Relaxed point defects in Sr2Ta2O7 (Fd-3m)

Each is one defect in a periodic cell, named by the atoms that it adds and removes. Nearby atoms may have rearranged, and its site needn't be the most stable one. Unless it was free, the lattice is the bulk crystal's, which may come from another functional.

O in place of one Sr atom (O57Sr15Ta16, charge -2), loosely relaxed in r2SCAN:
88
Lattice="0 10.6395 0 -10.6395 0 0 0 0 10.6395" pbc="T T T"
Sr -5.31 5.319 0.014
Sr -2.582 8.023 0.025
O -1.332 4.003 0.653
O -6.65 9.307 0.654
O -5.981 1.327 1.325
O -4.01 3.355 1.324
O -9.311 4.668 1.321
O -7.293 6.632 1.323
O -0.66 6.641 1.335
O -3.96 6.685 1.321
O -9.253 1.388 1.388
O -2.097 1.44 1.438
O -9.264 8.557 1.377
O -4.044 9.976 1.384
O -6.642 3.993 2.009
O -1.379 9.233 2.148
Ta -5.303 2.633 2.638
Sr -0.059 2.583 2.583
Ta -7.975 5.3 2.642
Sr -8.055 10.578 2.577
Ta -2.644 10.627 2.616
Sr -2.658 5.316 2.658
Ta -10.623 7.97 2.659
Sr -5.316 7.988 2.662
O -4.009 1.324 3.36
O -9.304 6.624 3.358
O -1.333 0.655 4.003
O -6.643 2.005 3.991
O -8.63 3.986 3.986
O -4.646 3.992 3.993
O -1.323 3.985 3.984
O -6.642 5.989 3.991
O -1.313 7.277 4.028
O -9.961 9.295 4.005
O -6.645 9.325 3.987
O -3.336 9.319 4.024
O -9.311 1.321 4.665
O -3.983 6.65 4.658
Sr -5.309 0.012 5.319
Ta -7.974 2.64 5.305
Sr -2.657 2.656 5.314
Sr -10.62 5.304 5.305
Ta -5.318 5.309 5.306
Sr -7.96 7.984 5.312
Ta -2.651 7.986 5.312
Ta -0.005 10.638 5.307
O -6.641 3.99 5.986
O -1.313 9.306 6.003
O -7.292 1.322 6.632
O -0.661 1.336 6.64
O -9.303 3.354 6.623
O -5.98 6.648 6.648
O -9.306 9.962 6.645
O -3.958 1.319 6.687
O -3.983 4.66 6.652
O -9.299 6.657 6.659
O -1.987 6.67 6.67
O -3.972 8.641 6.666
O -1.311 4.028 7.277
O -6.625 9.315 7.291
Sr -2.579 0.025 8.026
Ta -10.63 2.661 7.972
Sr -5.317 2.661 7.986
Sr -7.959 5.312 7.982
Ta -2.651 5.32 7.98
Sr -10.576 7.993 7.992
Ta -5.319 7.98 7.977
Ta -8 10.629 7.985
O -9.261 1.379 8.554
O -3.971 6.666 8.641
O -1.378 2.14 9.234
O -6.651 0.654 9.308
O -9.962 4.004 9.296
O -6.645 3.988 9.325
O -3.334 4.025 9.32
O -1.313 6.006 9.306
O -6.626 7.293 9.314
O -8.563 9.251 9.251
O -4.659 9.311 9.312
O -1.088 9.339 9.344
O -4.041 1.382 9.974
O -9.305 6.645 9.962
O -1.878 10.22 10.225
Sr -8.055 2.576 10.575
Ta -2.648 2.628 10.623
Ta -0.004 5.312 10.635
Ta -7.994 7.983 10.631
Ta -5.317 10.633 10.629

O in place of one Sr atom (O57Sr15Ta16, charge -3, atomic moments summing to 0.8 μB), loosely relaxed in r2SCAN:
88
Lattice="0 10.6395 0 -10.6395 0 0 0 0 10.6395" pbc="T T T"
Sr -5.311 5.32 0.015
Sr -2.581 8.024 0.022
O -1.33 4.003 0.657
O -6.653 9.313 0.656
O -5.987 1.329 1.321
O -4.027 3.373 1.325
O -9.311 4.662 1.316
O -7.276 6.614 1.32
O -0.664 6.639 1.333
O -3.955 6.687 1.323
O -9.265 1.372 1.373
O -2.11 1.45 1.448
O -9.247 8.542 1.393
O -4.046 9.975 1.382
O -6.642 3.993 2.019
O -1.386 9.227 2.151
Ta -5.301 2.636 2.639
Sr -0.057 2.577 2.58
Ta -7.979 5.311 2.644
Sr -8.057 10.58 2.577
Ta -2.642 10.629 2.62
Sr -2.659 5.312 2.658
Ta -10.632 7.977 2.657
Sr -5.317 7.989 2.659
O -4.024 1.331 3.378
O -9.301 6.609 3.373
O -1.333 0.658 4.006
O -6.652 2.002 3.982
O -8.633 3.976 3.976
O -4.641 3.993 3.997
O -1.322 3.982 3.981
O -6.64 5.995 3.994
O -1.312 7.263 4.044
O -9.959 9.297 4.008
O -6.649 9.323 3.986
O -3.353 9.321 4.04
O -9.313 1.319 4.66
O -3.984 6.652 4.655
Sr -5.308 0.015 5.321
Ta -7.976 2.644 5.309
Sr -2.659 2.656 5.314
Sr -10.616 5.307 5.307
Ta -5.317 5.311 5.309
Sr -7.964 7.979 5.312
Ta -2.648 7.987 5.313
Ta -0.002 10.638 5.308
O -6.641 3.989 5.99
O -1.312 9.311 6.007
O -7.277 1.32 6.613
O -0.664 1.335 6.637
O -9.305 3.366 6.607
O -3.984 4.655 6.649
O -5.984 6.648 6.647
O -9.304 9.96 6.64
O -3.955 1.321 6.689
O -9.294 6.656 6.659
O -1.985 6.677 6.678
O -3.965 8.644 6.674
O -1.314 4.043 7.261
O -6.611 9.311 7.274
Sr -2.578 0.023 8.024
Ta -10.63 2.655 7.977
Sr -5.315 2.659 7.987
Sr -7.961 5.312 7.979
Ta -2.647 5.315 7.984
Sr -10.572 7.988 7.984
Ta -5.325 7.984 7.982
Ta -8.002 10.636 7.988
O -9.253 1.388 8.548
O -3.971 6.667 8.635
O -1.392 2.15 9.221
O -8.548 9.233 9.232
O -6.649 0.656 9.309
O -9.96 4.005 9.298
O -6.65 3.984 9.324
O -3.352 4.041 9.321
O -1.312 6.01 9.312
O -6.609 7.276 9.317
O -4.655 9.312 9.318
O -1.079 9.336 9.34
O -4.042 1.381 9.972
O -9.307 6.645 9.959
O -1.874 10.218 10.219
Sr -8.057 2.572 10.58
Ta -2.641 2.625 10.628
Ta 0 5.311 10.636
Ta -8 7.992 10.634
Ta -5.313 10.636 10.633

O in place of one Sr atom (O57Sr15Ta16, charge +1, atomic moments summing to 0.9 μB), loosely relaxed in r2SCAN:
88
Lattice="0 10.6395 0 -10.6395 0 0 0 0 10.6395" pbc="T T T"
Ta -0.001 5.32 0.001
Ta -5.319 10.638 0.001
Sr -2.606 8.033 0.07
O -1.322 3.983 0.661
O -6.657 9.318 0.661
O -10.104 0.548 0.895
O -6.057 1.321 1.312
O -4.023 3.338 1.312
O -9.319 4.582 1.313
O -7.301 6.616 1.313
O -0.664 6.645 1.331
O -3.926 6.714 1.28
O -3.995 9.975 1.331
O -2.081 1.385 1.383
O -9.256 8.561 1.381
O -6.677 3.963 1.984
O -1.413 9.226 2.114
Sr -0.065 2.598 2.604
Ta -5.323 2.653 2.646
Ta -7.985 5.315 2.646
Sr -8.043 10.575 2.604
Ta -2.657 0 2.657
Sr -2.66 5.318 2.662
Sr -5.322 7.98 2.661
Ta 0.001 7.981 2.658
O -4.028 1.319 3.34
O -9.32 6.612 3.34
O -1.269 3.916 3.92
O -6.724 9.371 3.919
O -1.328 0.667 3.99
O -6.679 1.991 3.951
O -8.649 3.961 3.952
O -4.661 3.987 3.983
O -6.652 5.979 3.983
O -1.315 7.292 4.033
O -9.972 9.311 3.99
O -3.347 9.324 4.034
O -9.322 1.318 4.583
O -3.986 6.653 4.659
Sr -5.313 0.002 5.314
Ta -0.001 -0.001 5.318
Ta -7.985 2.655 5.299
Sr -2.659 2.658 5.321
Sr -10.637 5.326 5.314
Ta -5.319 5.32 5.317
Sr -7.981 7.98 5.321
Ta -2.651 7.989 5.322
O -6.652 3.988 5.976
O -1.316 9.323 6.05
O -7.286 1.317 6.595
O -9.321 3.353 6.596
O -3.915 1.268 6.724
O -0.656 1.325 6.655
O -3.985 4.662 6.651
O -9.371 6.723 6.723
O -5.977 6.654 6.651
O -1.99 6.681 6.682
O -3.957 8.649 6.682
O -9.314 9.983 6.655
O -1.312 4.032 7.293
O -6.605 9.327 7.292
Ta -7.963 0.008 7.963
Sr -2.601 0.053 8.046
Ta -10.63 2.675 7.965
Sr -5.319 2.66 7.976
Sr -7.979 5.321 7.976
Ta -2.651 5.332 7.984
Sr -10.586 8.037 8.045
Ta -5.307 7.987 7.985
O -9.196 1.442 8.532
O -3.963 6.675 8.652
O -1.378 2.073 9.245
O -8.562 9.257 9.24
O -6.646 0.663 9.31
O -9.975 3.993 9.311
O -3.337 4.023 9.316
O -1.32 6.054 9.324
O -6.615 7.302 9.316
O -4.586 9.318 9.325
O -6.722 3.917 9.368
O -3.987 1.323 9.972
O -9.316 6.652 9.972
O -0.814 9.842 10.104
O -10.456 0.153 10.267
Sr -8.031 2.608 10.581
Ta -2.657 2.656 10.63
Sr -5.32 5.319 10.637
Ta -7.983 7.982 10.631

O in place of one Ta atom (O57Sr16Ta15, charge -3, atomic moments summing to 1.7 μB), loosely relaxed in r2SCAN:
88
Lattice="0 10.6395 0 -10.6395 0 0 0 0 10.6395" pbc="T T T"
Sr -7.995 2.689 0.038
Ta -2.676 2.671 0.013
Ta -0.016 5.306 0.017
Sr -2.603 7.954 0.024
Ta -5.368 0.094 0.099
O -6.641 9.294 0.632
O -1.331 3.973 0.698
O -7.325 6.62 1.234
O -9.333 1.326 1.324
O -6.067 1.322 1.319
O -1.982 1.333 1.332
O -4.013 3.31 1.299
O -9.343 4.646 1.307
O -3.987 6.645 1.279
O -0.692 6.671 1.316
O -9.297 8.656 1.309
O -3.999 9.97 1.323
O -6.655 3.994 1.978
O -1.345 9.31 1.97
Sr -7.996 0.039 2.687
Ta -2.676 0.011 2.674
Sr -10.635 2.678 2.679
Ta -7.92 5.346 2.716
Sr -2.732 5.324 2.721
Sr -5.324 7.916 2.684
Ta -0.014 7.974 2.66
Ta -5.281 2.782 2.778
O -4.014 1.298 3.301
O -9.38 6.642 3.292
O -4.498 3.918 3.917
O -6.806 6.214 3.851
O -1.329 0.696 3.971
O -6.65 1.983 3.998
O -8.655 3.995 3.995
O -1.319 4.003 4.001
O -1.257 7.34 4.016
O -9.96 9.33 3.956
O -6.65 9.328 3.96
O -3.307 9.391 4.021
O -3.839 6.807 4.414
O -9.342 1.308 4.647
Sr -8.055 7.998 5.205
Ta -0.014 0.014 5.309
Ta -7.921 2.716 5.344
Sr -2.729 2.72 5.319
Sr -10.634 5.315 5.315
Ta -2.707 7.925 5.289
Sr -5.323 10.629 5.3
O -5.47 5.892 5.902
O -1.313 9.341 5.997
O -6.806 3.848 6.216
O -7.325 1.232 6.62
O -3.987 1.281 6.643
O -9.379 3.295 6.643
O -9.252 6.638 6.639
O -6.18 6.633 6.63
O -1.986 6.649 6.649
O -4.039 8.604 6.648
O -9.318 9.938 6.645
O -0.691 1.317 6.669
O -3.835 4.41 6.804
O -1.255 4.017 7.338
O -6.644 9.257 7.303
Sr -5.325 2.686 7.918
Ta -2.707 5.286 7.927
Sr -2.602 0.026 7.957
Ta -0.014 2.661 7.972
Sr -8.053 5.202 7.998
Sr -0.006 7.952 7.952
Ta -7.998 10.629 7.956
Ta -5.249 8.132 8.128
O -4.043 6.645 8.594
O -9.297 1.307 8.655
O -6.637 0.622 9.288
O -1.345 1.974 9.31
O -9.961 3.955 9.332
O -6.65 3.961 9.328
O -1.313 5.996 9.34
O -6.64 7.309 9.265
O -8.667 9.286 9.287
O -4.553 9.338 9.34
O -1.315 9.291 9.292
O -3.306 4.022 9.391
O -9.32 6.647 9.943
O -4.003 1.329 9.973
Sr -5.322 5.302 10.627
Ta -7.998 7.956 10.627
Sr -0.007 10.633 10.634

O in place of one Ta atom (O57Sr16Ta15, charge -5), loosely relaxed in r2SCAN:
88
Lattice="0 10.6395 0 -10.6395 0 0 0 0 10.6395" pbc="T T T"
Sr -10.625 -0.001 -0.001
Ta -5.33 0.033 0.034
Ta -2.656 2.682 0.012
Sr -5.329 5.345 0.005
Sr -2.623 7.962 0.008
O -1.315 3.973 0.683
O -6.657 9.316 0.675
O -7.383 6.557 1.132
O -9.31 1.329 1.329
O -6.003 1.303 1.302
O -1.963 1.34 1.34
O -4.009 3.308 1.277
O -9.343 4.62 1.281
O -3.98 6.659 1.311
O -0.679 6.664 1.309
O -9.295 8.653 1.335
O -3.969 9.968 1.323
O -6.668 3.947 1.944
O -1.33 9.305 1.979
Sr -7.978 0.001 2.67
Ta -2.656 0.013 2.682
Sr -10.63 2.67 2.669
Ta -5.297 2.736 2.733
Ta -7.928 5.319 2.66
Sr -5.256 7.99 2.717
Ta -0.002 7.953 2.66
Sr -2.772 5.333 2.771
O -4.01 1.276 3.302
O -9.389 6.6 3.3
O -6.744 6.277 3.585
O -4.497 3.873 3.873
O -1.313 0.684 3.972
O -6.663 1.948 3.951
O -8.61 4.01 4.011
O -1.319 3.99 3.99
O -1.272 7.335 4.01
O -9.948 9.302 3.969
O -6.641 9.344 4
O -3.303 9.388 4.015
O -3.875 6.816 4.478
O -9.341 1.279 4.621
Sr -7.931 7.86 5.231
Sr -5.328 0.004 5.347
Ta -7.927 2.66 5.32
Sr -2.772 2.771 5.333
Sr -0.001 5.32 5.322
Ta -2.722 7.927 5.307
Ta -10.63 10.611 5.323
O -6.57 5.967 5.951
O -1.298 9.33 5.989
O -6.743 3.588 6.278
O -7.381 1.132 6.56
O -9.387 3.301 6.601
O -3.979 1.312 6.659
O -0.68 1.31 6.663
O -9.345 6.661 6.659
O -1.979 6.652 6.652
O -3.919 8.736 6.691
O -9.347 9.92 6.675
O -3.875 4.481 6.813
O -5.889 6.81 6.822
O -1.271 4.01 7.338
O -6.607 9.35 7.368
Sr -7.922 5.237 7.851
Ta -2.723 5.306 7.925
Sr -2.625 0.008 7.962
Sr -5.255 2.716 7.99
Ta 0 2.659 7.953
Ta -5.231 8.02 8.025
Sr -0.017 7.971 7.972
Ta -7.969 10.611 7.958
O -9.296 1.334 8.653
O -3.913 6.693 8.741
O -6.658 0.673 9.316
O -1.329 1.98 9.306
O -9.947 3.968 9.303
O -6.641 4.001 9.34
O -1.297 5.988 9.33
O -8.691 9.296 9.297
O -4.59 9.35 9.347
O -1.32 9.325 9.324
O -3.304 4.015 9.386
O -6.604 7.368 9.356
O -9.346 6.674 9.922
O -3.972 1.327 9.97
Sr -7.979 2.672 10.638
Ta -10.63 5.321 10.61
Ta -7.971 7.958 10.613

O in place of one Ta atom (O57Sr16Ta15, charge -7), loosely relaxed in r2SCAN:
88
Lattice="0 10.6395 0 -10.6395 0 0 0 0 10.6395" pbc="T T T"
Ta -5.32 0.002 0.003
Sr -7.969 2.668 0.022
Ta 0.001 5.323 -0.001
Ta -7.964 7.969 0.002
O -1.31 3.97 0.696
O -6.673 9.338 0.701
O -4.049 3.282 1.216
O -7.363 6.588 1.218
O -9.315 1.319 1.321
O -6.009 1.301 1.303
O -1.954 1.347 1.348
O -9.342 4.624 1.296
O -3.992 6.646 1.286
O -0.694 6.677 1.307
O -9.292 8.688 1.347
O -3.962 9.943 1.311
O -6.649 3.986 1.973
O -1.339 9.3 1.961
Sr -7.971 0.017 2.671
Ta -2.669 0.002 2.668
Sr -10.619 2.664 2.667
Ta -5.295 2.711 2.71
Ta -7.931 5.34 2.706
Sr -2.727 5.314 2.715
Sr -5.314 7.906 2.73
Ta -10.636 7.97 2.667
O -4.043 1.221 3.291
O -9.416 6.596 3.289
O -4.329 3.789 3.765
O -6.849 6.305 3.757
O -1.305 0.696 3.968
O -6.64 1.981 3.999
O -8.664 3.996 3.997
O -1.3 3.983 3.983
O -1.21 7.356 4.044
O -9.938 9.335 3.967
O -6.652 9.338 3.989
O -3.286 9.421 4.041
O -3.755 6.864 4.297
O -9.34 1.301 4.624
Ta -10.635 0 5.32
Ta -7.929 2.713 5.35
Sr -2.743 2.734 5.314
Sr -0.007 5.315 5.312
Sr -7.902 7.884 5.31
Ta -2.705 7.93 5.282
Sr -5.323 10.636 5.317
O -5.279 5.415 5.381
O -1.299 9.341 6.014
O -6.851 3.794 6.294
O -7.356 1.233 6.602
O -3.993 1.291 6.647
O -9.412 3.285 6.601
O -9.358 6.643 6.641
O -1.985 6.635 6.633
O -4.008 8.646 6.629
O -0.699 1.307 6.669
O -9.328 9.94 6.668
O -3.773 4.295 6.885
O -6.38 6.884 6.921
O -1.216 4.041 7.343
O -6.586 9.439 7.348
Sr -5.332 2.724 7.904
Sr -7.932 5.304 7.91
Ta -2.711 5.293 7.926
Ta -5.346 7.934 7.934
Ta -7.965 0.001 7.973
Ta -0.001 2.671 7.972
Sr -0.02 7.971 7.965
Sr -2.668 10.619 7.965
O -9.302 1.338 8.677
O -3.998 6.641 8.656
O -6.677 0.701 9.333
O -1.346 1.952 9.291
O -9.944 3.962 9.329
O -6.656 3.986 9.339
O -1.3 6.002 9.335
O -8.684 9.294 9.289
O -4.636 9.34 9.339
O -1.326 9.314 9.314
O -3.283 4.048 9.425
O -6.579 7.363 9.446
O -3.968 1.308 9.944
O -9.33 6.671 9.94
Ta -2.672 2.672 10.638
Sr -5.326 5.317 10.634
Sr -2.673 7.968 10.614
Sr -10.638 10.636 10.637

O in place of one Ta atom (O57Sr16Ta15, charge -4, atomic moments summing to 0.9 μB), loosely relaxed in r2SCAN:
88
Lattice="0 10.6395 0 -10.6395 0 0 0 0 10.6395" pbc="T T T"
Sr -10.637 -0.001 -0.001
Sr -7.99 2.681 0.011
Ta -2.658 2.678 0.01
Sr -2.605 7.957 0.013
Ta -5.344 0.067 0.07
O -1.315 3.974 0.683
O -6.644 9.308 0.656
O -7.352 6.588 1.18
O -9.316 1.326 1.324
O -6.028 1.309 1.305
O -1.972 1.339 1.338
O -4.007 3.309 1.287
O -9.34 4.635 1.288
O -3.98 6.656 1.301
O -0.676 6.669 1.309
O -9.292 8.653 1.327
O -3.978 9.97 1.321
O -6.659 3.968 1.956
O -1.335 9.305 1.98
Sr -7.989 0.013 2.676
Ta -2.66 0.01 2.681
Sr -10.628 2.67 2.671
Ta -5.287 2.756 2.75
Ta -7.927 5.326 2.673
Sr -2.752 5.332 2.747
Sr -5.285 7.969 2.694
Ta -0.005 7.959 2.668
O -4.01 1.286 3.302
O -9.385 6.614 3.297
O -6.767 6.262 3.687
O -4.509 3.896 3.894
O -1.315 0.682 3.973
O -6.657 1.961 3.967
O -8.621 4.003 4.003
O -1.329 3.989 3.989
O -1.271 7.334 4.011
O -9.946 9.304 3.972
O -6.649 9.331 3.99
O -3.306 9.387 4.018
O -3.87 6.807 4.47
O -9.34 1.287 4.635
Sr -7.967 7.906 5.249
Ta -7.928 2.669 5.322
Sr -2.753 2.749 5.33
Sr -10.635 5.311 5.31
Ta -2.722 7.917 5.299
Sr -5.321 10.635 5.326
Ta -0.002 10.621 5.322
O -6.178 5.83 5.843
O -1.303 9.338 5.997
O -6.762 3.672 6.264
O -7.357 1.172 6.585
O -9.384 3.3 6.614
O -9.307 6.639 6.639
O -1.978 6.649 6.65
O -3.98 1.301 6.656
O -0.675 1.31 6.669
O -3.975 8.675 6.681
O -9.325 9.921 6.664
O -3.869 4.468 6.806
O -6.13 6.808 6.794
O -1.271 4.011 7.333
O -6.603 9.334 7.356
Sr -7.959 5.246 7.895
Ta -2.725 5.299 7.919
Sr -2.602 0.012 7.956
Sr -5.282 2.693 7.977
Ta -0.005 2.672 7.957
Sr -0.009 7.956 7.96
Ta -7.99 10.63 7.965
Ta -5.24 8.093 8.089
O -9.292 1.328 8.654
O -3.977 6.68 8.674
O -6.643 0.652 9.305
O -1.334 1.982 9.305
O -9.946 3.972 9.304
O -6.648 3.993 9.329
O -1.302 5.995 9.337
O -6.601 7.356 9.336
O -8.675 9.291 9.293
O -4.561 9.341 9.339
O -1.311 9.307 9.308
O -3.306 4.018 9.386
O -9.323 6.663 9.927
O -3.98 1.325 9.973
Sr -5.32 5.327 10.634
Ta -0.003 5.32 10.623
Ta -7.988 7.963 10.627

Sr in place of one O atom (O55Sr17Ta16, charge +2), loosely relaxed in r2SCAN:
88
Lattice="0 10.6395 0 -10.6395 0 0 0 0 10.6395" pbc="T T T"
Ta -2.59 2.619 0.04
Sr -2.64 7.991 0.014
Ta -8.024 8.06 0.034
O -1.262 3.993 0.656
O -6.658 9.366 0.656
O -5.97 1.394 1.263
O -3.914 3.314 1.344
O -9.242 4.687 1.268
O -0.671 6.607 1.325
O -7.321 6.728 1.34
O -3.981 6.654 1.304
O -9.351 8.799 1.344
O -4.029 9.967 1.329
O -1.842 1.302 1.368
O -6.616 4.031 1.963
O -1.427 9.174 2.044
Sr -10.515 0.303 2.359
Sr -7.579 0.039 2.615
Ta -5.282 2.705 2.643
Sr -10.564 3.118 2.614
Ta -7.911 5.367 2.638
Sr -2.73 5.327 2.681
Ta -0.078 7.843 2.709
Sr -5.299 7.919 2.681
Ta -2.808 10.563 2.735
O -4.032 1.328 3.33
O -9.308 6.631 3.319
O -6.663 2.002 3.93
O -8.638 4.012 3.944
O -4.649 3.997 3.993
O -1.321 4.033 3.987
O -6.632 6.007 3.991
O -1.346 7.25 4.04
O -10.059 9.288 4.016
O -6.604 9.306 3.993
O -3.367 9.253 4.049
O -1.428 0.615 4.131
O -9.357 1.313 4.509
O -3.999 6.615 4.671
Ta -8.026 2.623 5.235
Sr -2.637 2.642 5.307
Sr -8.013 8.007 5.293
Ta -5.356 5.282 5.353
Sr -0.014 5.337 5.389
Ta -2.719 7.909 5.385
Sr -5.298 10.618 5.38
Ta -0.081 10.587 5.463
O -6.673 3.962 5.944
O -1.346 9.257 6.053
O -7.322 1.319 6.571
O -3.981 1.356 6.647
O -9.323 3.319 6.581
O -9.273 6.655 6.644
O -0.672 1.331 6.698
O -4.011 4.639 6.676
O -5.998 6.626 6.672
O -1.995 6.62 6.677
O -3.998 8.625 6.682
O -9.31 9.978 6.671
O -1.323 3.999 7.305
O -6.632 9.309 7.291
Ta -7.908 0.023 7.934
Ta -10.613 2.717 7.953
Sr -5.304 2.687 7.961
Sr -7.948 5.335 7.965
Ta -2.689 5.284 8.012
Ta -5.353 7.945 8.014
Sr -0.018 7.906 7.963
Sr -2.73 10.616 7.973
O -9.243 1.39 8.612
O -4.01 6.623 8.659
O -6.613 0.699 9.265
O -1.263 2.003 9.308
O -9.922 4.027 9.271
O -6.663 3.971 9.327
O -3.28 3.968 9.335
O -1.323 5.994 9.297
O -6.67 7.354 9.334
O -4.649 9.307 9.299
O -1.321 9.31 9.267
O -8.635 9.356 9.287
O -3.909 1.312 9.987
O -9.322 6.718 9.979
Sr -10.56 0.043 10.182
Ta -5.282 0.014 10.594
Sr -7.924 2.695 10.606
Sr -5.302 5.336 10.613
Ta -10.618 5.351 10.585

Sr in place of one O atom (O55Sr17Ta16, charge +4), loosely relaxed in r2SCAN:
88
Lattice="0 10.6395 0 -10.6395 0 0 0 0 10.6395" pbc="T T T"
Ta -2.581 2.629 0.031
Sr -2.652 7.988 0.01
Ta -8.01 8.059 0.031
O -1.266 3.987 0.662
O -6.653 9.374 0.662
O -5.984 1.38 1.28
O -3.918 3.303 1.347
O -9.26 4.657 1.28
O -0.667 6.627 1.334
O -7.336 6.722 1.348
O -3.988 6.652 1.286
O -4.013 9.972 1.335
O -1.814 1.295 1.365
O -9.345 8.825 1.365
O -6.622 4.018 1.948
O -1.362 9.278 2.046
Sr -10.357 0.282 2.378
Ta -5.286 2.72 2.635
Ta -7.92 5.354 2.636
Sr -7.518 0.002 2.658
Sr -10.636 3.122 2.657
Sr -2.747 5.342 2.674
Ta -0.062 7.834 2.721
Sr -5.298 7.893 2.674
Ta -2.805 10.578 2.72
O -4.013 1.324 3.326
O -9.315 6.627 3.326
O -6.653 1.998 3.925
O -8.642 3.987 3.926
O -1.363 0.61 4.022
O -4.655 3.997 3.983
O -1.335 4.058 3.995
O -6.642 5.985 3.983
O -1.36 7.275 4.018
O -10.03 9.277 4.022
O -6.581 9.304 3.996
O -3.365 9.28 4.018
O -9.346 1.294 4.478
O -4.01 6.629 4.666
Ta -8.01 2.629 5.241
Sr -2.65 2.649 5.31
Sr -7.991 7.99 5.31
Ta -5.353 5.286 5.353
Sr -0.014 5.343 5.407
Ta -2.726 7.914 5.384
Sr -5.296 10.625 5.407
Ta -0.062 10.577 5.466
O -6.679 3.96 5.944
O -1.36 9.28 6.023
O -7.336 1.311 6.578
O -3.986 1.375 6.647
O -9.328 3.303 6.578
O -9.265 6.653 6.647
O -0.667 1.324 6.674
O -4.012 4.643 6.672
O -5.997 6.627 6.671
O -2.008 6.629 6.669
O -4.01 8.632 6.669
O -9.316 9.972 6.674
O -1.323 3.997 7.314
O -6.642 9.316 7.314
Ta -7.92 0.024 7.946
Ta -10.616 2.719 7.946
Sr -5.302 2.697 7.962
Sr -7.943 5.337 7.962
Ta -2.694 5.286 8.012
Ta -5.353 7.945 8.012
Sr -0.015 7.892 7.957
Sr -2.748 10.625 7.957
O -9.26 1.379 8.644
O -4.013 6.627 8.656
O -1.338 9.302 9.239
O -6.622 0.711 9.282
O -1.266 1.998 9.313
O -9.929 4.017 9.282
O -3.285 3.961 9.339
O -1.323 5.985 9.301
O -6.679 7.354 9.339
O -4.655 9.316 9.301
O -8.642 9.374 9.313
O -6.705 3.934 9.361
O -3.918 1.312 9.996
O -9.328 6.722 9.996
Sr 0 0 10.175
Ta -5.286 0.024 10.579
Sr -7.938 2.702 10.597
Sr -5.304 5.336 10.602
Ta -10.615 5.354 10.579

Sr in place of one O atom (O55Sr17Ta16, charge +3, atomic moments summing to 0.3 μB), loosely relaxed in r2SCAN:
88
Lattice="0 10.6395 0 -10.6395 0 0 0 0 10.6395" pbc="T T T"
Ta -2.577 2.618 0.041
Sr -2.643 7.997 0.02
Ta -8.022 8.065 0.039
O -1.268 3.993 0.654
O -6.648 9.372 0.652
O -5.944 1.385 1.275
O -3.914 3.311 1.349
O -9.253 4.699 1.274
O -0.672 6.623 1.337
O -7.327 6.728 1.348
O -3.983 6.655 1.297
O -4.018 9.966 1.338
O -1.856 1.29 1.371
O -9.35 8.788 1.366
O -6.613 4.027 1.956
O -1.386 9.251 2.056
Sr -10.38 0.27 2.391
Sr -7.517 0.038 2.621
Ta -5.284 2.722 2.636
Sr -10.596 3.13 2.622
Ta -7.918 5.362 2.636
Sr -2.739 5.333 2.678
Ta -0.071 7.834 2.728
Sr -5.302 7.903 2.677
Ta -2.81 10.571 2.727
O -4.018 1.321 3.333
O -9.316 6.625 3.331
O -6.649 2.007 3.927
O -8.633 3.996 3.93
O -1.388 0.598 4.049
O -4.649 3.998 3.987
O -1.339 4.05 4
O -6.639 5.992 3.986
O -1.364 7.263 4.025
O -10.038 9.255 4.044
O -6.588 9.3 3.999
O -3.376 9.273 4.025
O -9.351 1.293 4.512
O -4.012 6.625 4.67
Ta -8.023 2.62 5.234
Sr -2.642 2.639 5.302
Sr -7.997 7.997 5.302
Ta -5.36 5.279 5.358
Sr -0.019 5.337 5.398
Ta -2.735 7.905 5.391
Sr -5.301 10.622 5.396
Ta -0.072 10.57 5.467
O -6.68 3.961 5.944
O -1.365 9.272 6.035
O -7.328 1.311 6.571
O -3.982 1.364 6.645
O -9.329 3.311 6.574
O -9.275 6.656 6.643
O -0.672 1.321 6.678
O -4.014 4.642 6.674
O -5.997 6.626 6.672
O -2.011 6.626 6.672
O -4.011 8.628 6.673
O -9.317 9.968 6.675
O -1.327 3.997 7.309
O -6.639 9.313 7.307
Ta -7.918 0.023 7.938
Ta -10.616 2.72 7.944
Sr -5.304 2.687 7.962
Sr -7.952 5.336 7.963
Ta -2.697 5.279 8.019
Ta -5.359 7.941 8.019
Sr -0.02 7.9 7.962
Sr -2.739 10.621 7.965
O -9.254 1.385 8.604
O -4.014 6.625 8.657
O -1.34 9.297 9.245
O -6.613 0.704 9.272
O -1.267 2.006 9.309
O -9.935 4.026 9.273
O -6.661 3.978 9.319
O -3.284 3.96 9.34
O -1.326 5.99 9.3
O -6.679 7.355 9.338
O -4.649 9.312 9.3
O -8.633 9.37 9.304
O -3.912 1.311 9.988
O -9.328 6.727 9.987
Sr -10.599 0.034 10.17
Ta -5.284 0.023 10.577
Sr -7.931 2.707 10.592
Sr -5.303 5.336 10.612
Ta -10.617 5.357 10.578
